Relaxed surfaces of Hg2Ta2O7 (Fd-3m)

Miller indices refer to the conventional cell with roughly a = 10.4 Å. A slab's termination, or an adsorbate's site, needn't be the most stable one. Unless it was free, the lattice is the bulk crystal's, which may come from another functional.

A (331) slab (20 Hg, 70 O and 20 Ta atoms), relaxed in r2SCAN+rVV10 with the first 44 atoms held:
110
Lattice="7.3889 0 0 3.6944 16.1037 0 0 0 26.7434" pbc="T T F"
O 1.847 6.598 11.189
Ta 3.694 5.933 11.346
Ta 7.389 5.933 11.346
Hg 5.542 13.985 11.346
Ta 9.236 13.985 11.346
O 5.542 5.268 11.502
O 1.847 2.726 12.102
O 3.254 12.815 12.074
O 7.83 12.815 12.074
O 5.542 2.119 12.245
O 4.135 7.527 12.415
O 6.948 7.527 12.415
Hg 3.694 0.848 12.544
Hg 7.389 0.848 12.544
Ta 5.542 8.899 12.544
Hg 9.236 8.899 12.544
O 4.135 10.272 12.673
O 6.948 10.272 12.673
O 5.542 15.68 12.844
O 3.254 4.984 13.014
O 7.83 4.984 13.014
O 9.236 15.073 12.987
O 5.542 12.531 13.586
Ta 1.847 3.814 13.743
Hg 5.542 3.814 13.743
Ta 3.694 11.866 13.743
Ta 7.389 11.866 13.743
O 9.236 11.201 13.9
O 3.254 2.644 14.471
O 7.83 2.644 14.471
O 5.542 8.658 14.499
O 1.847 8.052 14.642
O 3.254 13.46 14.812
O 7.83 13.46 14.812
Hg 3.694 6.78 14.941
Hg 7.389 6.78 14.941
Hg 5.542 14.832 14.941
Ta 9.236 14.832 14.941
O 4.135 0.101 15.071
O 6.948 0.101 15.071
O 5.542 5.509 15.241
O 1.847 4.903 15.384
O 4.135 10.917 15.411
O 6.948 10.917 15.411
O 3.444 12.19 7.385
O 7.642 12.189 7.384
Hg 5.543 12.281 7.435
O 1.847 6.077 7.516
O 7.968 14.744 7.746
O 10.503 14.745 7.744
Hg 3.639 5.078 7.815
Hg 7.444 5.078 7.815
Ta 9.237 13.21 7.785
O 5.542 4.209 8.145
O 3.985 8.819 8.119
O 7.097 8.819 8.118
O 1.849 3.12 8.171
Hg 9.235 8.411 8.231
O 5.541 15.915 8.568
O 5.541 0.806 8.715
Ta 3.756 0.005 8.976
Ta 7.326 0.006 8.976
Ta 5.541 8.158 9.024
O 9.237 12.969 9.638
O 4.271 6.817 9.728
O 6.811 6.818 9.728
O 0.381 1.571 10.03
O 3.312 1.569 10.033
Ta 1.848 2.983 9.972
Hg 5.542 3.11 10.1
O 5.541 12.195 10.051
Hg 3.69 11.009 10.174
Hg 7.392 11.009 10.176
O 3.245 4.316 10.333
O 7.839 4.316 10.334
O 9.236 9.976 10.546
O 7.776 15.09 10.528
O 10.696 15.09 10.528
O 5.54 9.243 10.56
O 5.581 2.494 15.963
Hg 9.222 9.798 16.015
Ta 3.714 1.678 16.153
Ta 7.42 1.68 16.175
Ta 5.506 9.829 16.239
O 1.885 1.108 16.364
O 6.922 8.396 16.92
O 5.524 13.73 16.924
O 9.225 14.573 16.922
O 3.341 3.499 17.139
O 1.965 6.828 17.067
O 4.035 8.528 17.091
O 8.017 3.352 17.244
Ta 1.899 4.722 17.239
Hg 5.549 4.426 17.264
O 9.244 11.515 17.347
Hg 3.708 12.6 17.272
Hg 7.355 12.577 17.281
O 4.306 0.914 17.793
O 6.806 0.865 17.772
O 5.633 10.785 17.777
O 7.343 5.627 18.089
Ta 3.178 7.428 18.382
Ta 7.188 7.455 18.479
Ta 9.222 15.611 18.453
O 3.349 5.585 18.63
O 5.485 7.513 19.147
Hg 5.518 15.027 19.125
O 8.944 7.994 19.311
O 3.429 14.911 19.305
O 7.608 14.914 19.276

A (211) slab (20 Hg, 70 O and 20 Ta atoms), relaxed in r2SCAN+rVV10 with the first 38 atoms held:
110
Lattice="7.3889 0 0 0 18.099 0 0 0 25.5649" pbc="T T F"
O 1.847 1.903 11.158
O 1.847 6.427 11.158
O 4.135 7.936 11.462
O 6.948 7.936 11.462
O 4.135 12.46 11.462
O 6.948 12.46 11.462
Ta 0 6.033 11.716
Ta 3.694 6.033 11.716
Hg 0 15.082 11.716
Hg 3.694 15.082 11.716
O 0.441 4.13 11.97
O 3.254 4.13 11.97
O 0.441 17.705 11.97
O 3.254 17.705 11.97
O 5.542 5.639 12.274
O 5.542 10.163 12.274
Ta 1.847 3.016 12.782
Hg 5.542 3.016 12.782
O 1.847 9.804 12.782
Hg 1.847 12.066 12.782
Ta 5.542 12.066 12.782
O 1.847 14.328 12.782
O 5.542 0.394 13.291
O 5.542 13.969 13.291
O 0.441 1.903 13.595
O 3.254 1.903 13.595
O 0.441 6.427 13.595
O 3.254 6.427 13.595
Ta 0 0 13.849
Ta 3.694 0 13.849
Hg 0 9.049 13.849
Hg 3.694 9.049 13.849
O 4.135 11.672 14.103
O 6.948 11.672 14.103
O 4.135 16.196 14.103
O 6.948 16.196 14.103
O 1.847 4.13 14.407
O 1.847 17.705 14.407
O 5.506 5.544 7.131
O 3.425 15.15 7.234
O 1.041 16.541 7.244
Ta 7.326 17.899 7.506
O 0.373 11.325 7.713
O 3.307 11.6 7.741
Hg 2.236 9.836 7.761
O 5.802 17.092 7.862
Hg 5.377 14.872 8.428
Ta 2.068 15.062 8.459
Hg 1.799 5.993 8.598
O 0.509 13.99 8.586
O 1.75 3.878 8.715
O 1.676 8.06 8.724
Ta 5.488 6.213 8.754
O 5.436 8.052 8.907
O 5.502 12.771 9.035
O 0.454 0.481 9.101
Ta 0.016 12.061 9.296
O 3.354 0.656 9.429
Ta 3.681 12.066 9.539
Hg 3.58 2.935 9.596
O 3.127 14.044 9.63
Hg 0.021 3.094 9.68
O 4.068 5.468 9.791
O 6.962 5.595 9.778
O 1.873 16.38 9.834
O 6.901 10.255 9.926
O 4.074 10.218 9.974
O 1.797 11.847 10.056
Ta 2.019 0.046 10.601
O 5.64 2.26 10.599
Ta 5.555 9.17 10.623
Hg 1.805 8.987 10.748
O 5.573 15.924 10.743
Hg 5.566 18.087 10.663
O 5.573 8.208 14.822
Hg 1.805 15.145 14.817
Hg 5.566 6.045 14.902
Ta 5.555 14.962 14.942
O 5.64 3.773 14.966
Ta 2.019 5.987 14.964
O 1.797 12.285 15.509
O 4.074 13.914 15.591
O 6.901 13.877 15.639
O 1.873 7.752 15.731
O 6.962 0.438 15.787
O 4.068 0.565 15.774
Hg 0.021 2.939 15.885
O 3.127 10.088 15.935
Hg 3.58 3.098 15.969
Ta 3.681 12.066 16.026
O 3.354 5.377 16.135
Ta 0.016 12.071 16.269
O 0.454 5.552 16.464
O 5.502 11.361 16.53
O 5.436 16.08 16.657
O 1.75 2.155 16.85
O 1.676 16.072 16.841
Ta 5.488 17.919 16.811
Hg 1.799 0.04 16.967
O 0.509 10.142 16.979
Ta 2.068 9.07 17.105
Hg 5.377 9.26 17.137
O 5.802 7.039 17.703
O 3.307 12.531 17.824
Hg 2.236 14.296 17.804
O 0.373 12.807 17.852
Ta 7.326 6.233 18.059
O 1.041 7.591 18.321
O 3.425 8.982 18.331
O 5.506 0.489 18.434

A (111) slab (16 Hg, 56 O and 16 Ta atoms), relaxed in r2SCAN+rVV10 with the first 32 atoms held:
88
Lattice="7.3889 0 0 0 12.7979 0 0 0 26.966" pbc="T T F"
Ta 0 0 11.58
Ta 3.694 0 11.58
Ta 1.847 3.199 11.58
Hg 5.542 3.199 11.58
Ta 0 6.399 11.58
Ta 3.694 6.399 11.58
Hg 1.847 9.598 11.58
Ta 5.542 9.598 11.58
O 0.441 1.879 11.975
O 3.254 1.879 11.975
O 5.542 5.841 11.975
O 4.135 8.277 11.975
O 6.948 8.277 11.975
O 1.847 12.24 11.975
O 1.847 3.708 13.483
O 0.441 6.145 13.483
O 3.254 6.145 13.483
O 5.542 10.107 13.483
O 4.135 12.543 13.483
O 6.948 12.543 13.483
O 5.542 3.199 13.843
O 1.847 9.598 13.843
Hg 0 2.133 14.597
Hg 3.694 2.133 14.597
Ta 1.847 5.332 14.597
Hg 5.542 5.332 14.597
Hg 0 8.532 14.597
Hg 3.694 8.532 14.597
Hg 1.847 11.731 14.597
Ta 5.542 11.731 14.597
O 1.847 1.066 15.351
O 5.542 7.465 15.351
O 1.84 1.071 7.036
O 3.979 7.859 7.515
O 7.099 7.853 7.509
Hg 1.845 7.575 7.769
O 1.846 5.179 7.967
O 5.541 11.704 8.056
Hg 5.539 1.024 8.575
Hg 0.039 4.324 8.588
Hg 3.653 4.325 8.589
Ta 5.541 7.573 8.586
Hg 3.718 10.691 8.563
Hg 7.363 10.693 8.562
Ta 1.844 1.06 8.787
O 5.541 3.196 9.075
O 1.844 9.918 9.226
O 0.333 0.247 9.559
O 3.355 0.244 9.554
O 1.847 2.754 9.569
O 5.544 9.132 9.611
O 4.274 6.512 9.704
O 6.814 6.517 9.706
O 5.54 0.583 11.15
O 0.43 4.476 11.182
O 3.258 4.479 11.178
O 1.848 6.948 11.184
O 4.147 10.939 11.15
O 6.937 10.94 11.16
O 0.415 4.471 15.724
O 4.11 10.738 15.678
O 6.951 11.058 15.667
O 5.254 0.457 15.771
O 3.25 4.33 15.763
O 1.96 6.829 15.769
O 6.214 2.641 16.409
O 0.734 8.945 17.004
Ta 3.952 10.618 17.542
O 2.121 11.222 17.49
Ta 5.663 1.168 17.644
Ta 7.099 4.043 17.552
Ta 3.369 4.165 17.62
O 7.319 0.056 17.708
Hg 1.903 1.002 17.774
O 3.789 2.098 17.842
O 5.702 9.737 17.813
Ta 0.188 10.733 17.763
O 5.178 4.527 17.912
O 7.348 5.968 17.854
Ta 1.848 7.539 17.889
Hg 6.048 7.627 17.861
O 3.323 8.788 17.905
O 1.504 3.527 18.061
O 2.867 5.858 18.178
O 4.69 12.254 18.202
O 6.496 2.451 18.754
O 1.136 7.758 19.469
O 0.244 10.655 19.489

A (331) slab (32 Hg, 112 O and 32 Ta atoms), relaxed in r2SCAN+rVV10 with the first 66 atoms held:
176
Lattice="7.3889 0 0 3.6944 16.1037 0 0 0 33.9352" pbc="T T F"
O 5.542 12.531 13.586
Ta 1.847 3.814 13.743
Hg 5.542 3.814 13.743
Ta 3.694 11.866 13.743
Ta 7.389 11.866 13.743
O 9.236 11.201 13.9
O 3.254 2.644 14.471
O 7.83 2.644 14.471
O 5.542 8.658 14.499
O 1.847 8.052 14.642
O 3.254 13.46 14.812
O 7.83 13.46 14.812
Hg 3.694 6.78 14.941
Hg 7.389 6.78 14.941
Hg 5.542 14.832 14.941
Ta 9.236 14.832 14.941
O 4.135 0.101 15.071
O 6.948 0.101 15.071
O 5.542 5.509 15.241
O 1.847 4.903 15.384
O 4.135 10.917 15.411
O 6.948 10.917 15.411
O 5.542 2.36 15.983
Ta 3.694 1.695 16.14
Ta 7.389 1.695 16.14
Ta 5.542 9.747 16.14
Hg 9.236 9.747 16.14
O 1.847 1.03 16.297
O 4.135 8.577 16.869
O 6.948 8.577 16.869
O 9.236 14.591 16.896
O 5.542 13.985 17.039
O 3.254 3.289 17.209
O 7.83 3.289 17.209
Ta 1.847 4.662 17.339
Hg 5.542 4.662 17.339
Hg 3.694 12.713 17.339
Hg 7.389 12.713 17.339
O 3.254 6.034 17.468
O 7.83 6.034 17.468
O 9.236 11.442 17.638
O 4.135 0.746 17.809
O 6.948 0.746 17.809
O 5.542 10.835 17.781
O 9.236 8.293 18.381
Ta 3.694 7.628 18.537
Ta 7.389 7.628 18.537
Hg 5.542 15.68 18.537
Ta 9.236 15.68 18.537
O 5.542 6.963 18.694
O 1.847 4.421 19.293
O 7.83 14.51 19.266
O 10.643 14.51 19.266
O 5.542 3.814 19.436
O 4.135 9.222 19.607
O 6.948 9.222 19.607
Hg 3.694 2.543 19.736
Hg 7.389 2.543 19.736
Ta 5.542 10.595 19.736
Hg 9.236 10.595 19.736
O 4.135 11.967 19.865
O 6.948 11.967 19.865
O 1.847 1.271 20.036
O 5.542 0.665 20.179
O 3.254 6.679 20.206
O 7.83 6.679 20.206
O 3.447 12.156 7.402
O 7.636 12.156 7.403
Hg 5.541 12.256 7.45
O 1.847 6.078 7.512
O 7.966 14.719 7.724
O 10.506 14.719 7.724
Hg 3.64 5.077 7.801
Hg 7.443 5.077 7.801
Ta 9.236 13.177 7.805
O 1.85 3.176 8.149
O 3.985 8.775 8.117
O 7.096 8.774 8.116
O 5.542 4.215 8.163
Hg 9.235 8.422 8.222
O 5.541 15.91 8.565
O 5.541 0.782 8.705
Ta 5.541 8.158 9.035
Ta 7.457 16.063 8.96
Ta 11.014 16.063 8.96
O 9.237 12.969 9.641
O 4.287 6.78 9.741
O 6.797 6.781 9.742
Ta 1.847 2.935 9.928
O 0.374 1.598 9.972
O 3.319 1.597 9.974
Hg 5.542 3.071 10.083
O 5.541 12.178 10.078
Hg 3.691 11.027 10.196
Hg 7.392 11.027 10.196
O 3.226 4.306 10.368
O 7.859 4.307 10.368
O 9.236 9.982 10.488
O 7.764 15.092 10.511
O 10.708 15.093 10.512
O 5.542 9.233 10.561
Ta 3.687 5.902 11.319
Ta 7.396 5.902 11.319
O 1.848 6.602 11.261
Hg 5.542 13.914 11.423
Ta 9.236 13.992 11.415
O 5.542 5.272 11.691
O 1.847 2.643 12.143
O 3.22 12.86 12.081
O 7.863 12.86 12.081
O 5.542 2.134 12.201
O 4.111 7.59 12.408
O 6.973 7.59 12.409
Hg 9.236 8.84 12.443
Hg 3.62 1.009 12.483
Hg 7.463 1.008 12.483
Ta 5.542 8.858 12.573
O 4.165 10.316 12.694
O 6.918 10.316 12.694
O 5.542 15.637 12.815
O 9.236 15.114 12.95
O 3.257 5.006 13.086
O 7.827 5.006 13.087
O 5.534 14.225 20.815
Ta 1.854 5.445 20.905
Hg 5.544 5.508 20.927
Ta 3.692 13.551 20.902
Ta 7.372 13.553 20.925
O 9.227 12.941 21.095
O 3.285 4.403 21.724
O 5.502 10.324 21.711
O 7.885 4.364 21.752
O 9.224 9.812 21.787
Hg 3.723 8.562 21.974
Hg 7.34 8.554 21.973
O 7.845 15.197 21.978
O 10.635 15.174 21.979
Hg 1.836 0.378 22.148
Ta 5.565 0.433 22.086
O 4.237 1.896 22.327
O 5.526 7.31 22.301
O 7.001 1.816 22.368
O 1.838 6.691 22.596
O 4.104 12.529 22.568
O 6.898 12.515 22.551
O 5.639 4.231 23.217
Hg 9.195 11.512 23.203
Ta 3.757 3.403 23.437
Ta 7.45 3.371 23.481
Ta 5.471 11.504 23.461
O 1.937 2.828 23.616
O 5.531 0.168 24.112
O 6.915 10.122 24.104
O 5.52 15.412 24.102
O 3.393 5.266 24.324
O 9.286 8.604 24.294
O 4.023 10.236 24.309
Hg 5.547 6.214 24.393
Ta 1.901 6.467 24.421
Hg 3.695 14.282 24.439
Hg 7.347 14.268 24.44
O 8.086 5.047 24.486
O 9.222 13.212 24.533
O 5.591 12.536 24.953
O 6.839 2.548 25.053
O 4.344 2.625 25.054
O 7.315 7.323 25.225
Ta 3.132 9.162 25.59
Ta 7.21 9.16 25.648
Ta 5.534 1.156 25.66
O 3.321 7.328 25.82
Hg 1.823 0.565 26.327
O 5.534 9.231 26.35
O 7.126 0.426 26.496
O 3.912 0.463 26.464
O 8.919 9.728 26.545

A (211) slab (32 Hg, 112 O and 32 Ta atoms), relaxed in r2SCAN+rVV10 with the first 60 atoms held:
176
Lattice="7.3889 0 0 0 18.099 0 0 0 31.9639" pbc="T T F"
O 5.542 0.394 13.291
O 5.542 13.969 13.291
O 0.441 1.903 13.595
O 3.254 1.903 13.595
O 0.441 6.427 13.595
O 3.254 6.427 13.595
Ta 0 0 13.849
Ta 3.694 0 13.849
Hg 0 9.049 13.849
Hg 3.694 9.049 13.849
O 4.135 11.672 14.103
O 6.948 11.672 14.103
O 4.135 16.196 14.103
O 6.948 16.196 14.103
O 1.847 4.13 14.407
O 1.847 17.705 14.407
O 5.542 3.771 14.915
Ta 1.847 6.033 14.915
Hg 5.542 6.033 14.915
O 5.542 8.295 14.915
Hg 1.847 15.082 14.915
Ta 5.542 15.082 14.915
O 1.847 7.936 15.424
O 1.847 12.46 15.424
O 4.135 0.394 15.727
O 6.948 0.394 15.727
O 4.135 13.969 15.727
O 6.948 13.969 15.727
Hg 0 3.016 15.982
Hg 3.694 3.016 15.982
Ta 0 12.066 15.982
Ta 3.694 12.066 15.982
O 0.441 5.639 16.236
O 3.254 5.639 16.236
O 0.441 10.163 16.236
O 3.254 10.163 16.236
O 5.542 11.672 16.54
O 5.542 16.196 16.54
Hg 1.847 0 17.048
Ta 5.542 0 17.048
O 1.847 2.262 17.048
Ta 1.847 9.049 17.048
Hg 5.542 9.049 17.048
O 1.847 15.837 17.048
O 5.542 1.903 17.557
O 5.542 6.427 17.557
O 0.441 7.936 17.86
O 3.254 7.936 17.86
O 0.441 12.46 17.86
O 3.254 12.46 17.86
Ta 0 6.033 18.115
Ta 3.694 6.033 18.115
Hg 0 15.082 18.115
Hg 3.694 15.082 18.115
O 4.135 4.13 18.369
O 6.948 4.13 18.369
O 4.135 17.705 18.369
O 6.948 17.705 18.369
O 1.847 5.639 18.673
O 1.847 10.163 18.673
O 5.579 5.493 7.194
O 1.012 16.457 7.244
O 3.461 15.085 7.301
Ta 7.34 17.862 7.497
O 0.37 11.381 7.64
Hg 2.181 9.813 7.771
O 3.259 11.579 7.754
O 5.786 17.119 7.877
Hg 5.386 14.917 8.546
Ta 2.091 15.073 8.505
O 1.514 3.92 8.569
Hg 1.623 5.984 8.564
O 0.485 14.023 8.689
Ta 5.392 6.174 8.793
O 5.444 8.044 8.834
O 1.673 8.051 8.756
O 0.494 0.425 9.075
O 5.459 12.732 9.057
Ta 0.002 12.077 9.231
O 3.33 0.941 9.476
Ta 3.648 12.049 9.526
Hg 3.533 3.048 9.573
Hg 7.322 3.1 9.643
O 3.975 5.265 9.738
O 3.091 13.996 9.705
O 6.862 5.629 9.834
O 2.074 16.479 9.752
O 6.828 10.284 9.872
O 4.022 10.194 9.998
O 1.747 11.789 10.062
Ta 5.532 9.125 10.527
Ta 2.033 0.117 10.631
O 5.755 2.18 10.708
Hg 5.626 18.092 10.715
Hg 1.797 8.92 10.758
O 5.624 15.906 10.773
O 1.658 1.941 11.179
O 1.808 6.336 11.201
O 4.187 7.707 11.197
O 6.89 7.902 11.383
O 6.917 12.531 11.412
O 4.064 12.371 11.527
Ta 3.63 5.984 11.761
Ta 7.33 6.052 11.774
Hg 3.799 14.982 11.83
Hg 7.388 15.057 11.758
O 3.285 17.689 11.945
O 0.547 17.759 11.931
O 3.275 4.055 11.961
O 0.43 4.164 12.014
O 5.506 5.569 12.273
O 5.517 10.069 12.29
Ta 5.582 12.029 12.7
Hg 1.829 12.075 12.659
Ta 1.821 3.018 12.783
Hg 5.569 2.99 12.785
O 1.846 9.723 12.773
O 1.821 14.396 12.777
Hg 1.875 3.043 19.178
Ta 5.516 3.015 19.181
O 5.516 9.736 19.187
O 5.54 14.409 19.191
Ta 1.887 12.103 19.264
Hg 5.524 12.057 19.305
O 1.812 0.464 19.691
O 1.822 14.063 19.673
O 4.124 1.869 19.95
O 6.97 1.978 20.003
O 4.242 6.373 20.032
O 6.98 6.443 20.019
Hg 0.105 9.15 20.133
Ta 7.325 0.049 20.203
Hg 3.693 9.075 20.205
Ta 3.636 18.08 20.19
O 0.369 11.761 20.436
O 3.223 11.601 20.552
O 3.196 16.23 20.58
O 5.353 4.092 20.785
O 0.493 16.425 20.767
O 5.502 17.796 20.763
Hg 1.932 6.04 21.249
O 1.929 8.226 21.191
Hg 5.491 15.212 21.206
O 2.061 3.853 21.256
Ta 5.728 5.916 21.333
Ta 1.837 15.007 21.437
O 5.441 12.343 21.902
O 0.328 13.938 21.966
O 3.168 0.404 22.13
O 3.134 13.848 22.092
O 0.281 0.768 22.226
O 5.768 7.653 22.212
Hg 3.627 2.933 22.321
O 6.786 10.136 22.259
Hg 7.228 2.985 22.391
Ta 7.342 12.083 22.438
O 7.025 5.092 22.488
Ta 3.696 12.055 22.733
O 4.188 5.608 22.889
O 1.764 11.4 22.907
O 1.75 16.088 23.129
O 5.367 16.081 23.208
Ta 1.698 17.958 23.171
O 4.179 10.109 23.275
Hg 5.317 0.049 23.4
O 5.209 2.113 23.394
Hg 1.692 9.215 23.418
Ta 5.785 9.059 23.459
O 2.092 7.013 24.087
O 6.954 12.553 24.21
Hg 5.876 14.319 24.193
O 4.064 12.751 24.324
Ta 3.646 6.27 24.467
O 4.706 7.675 24.72
O 7.156 9.047 24.663
O 1.885 0.54 24.77
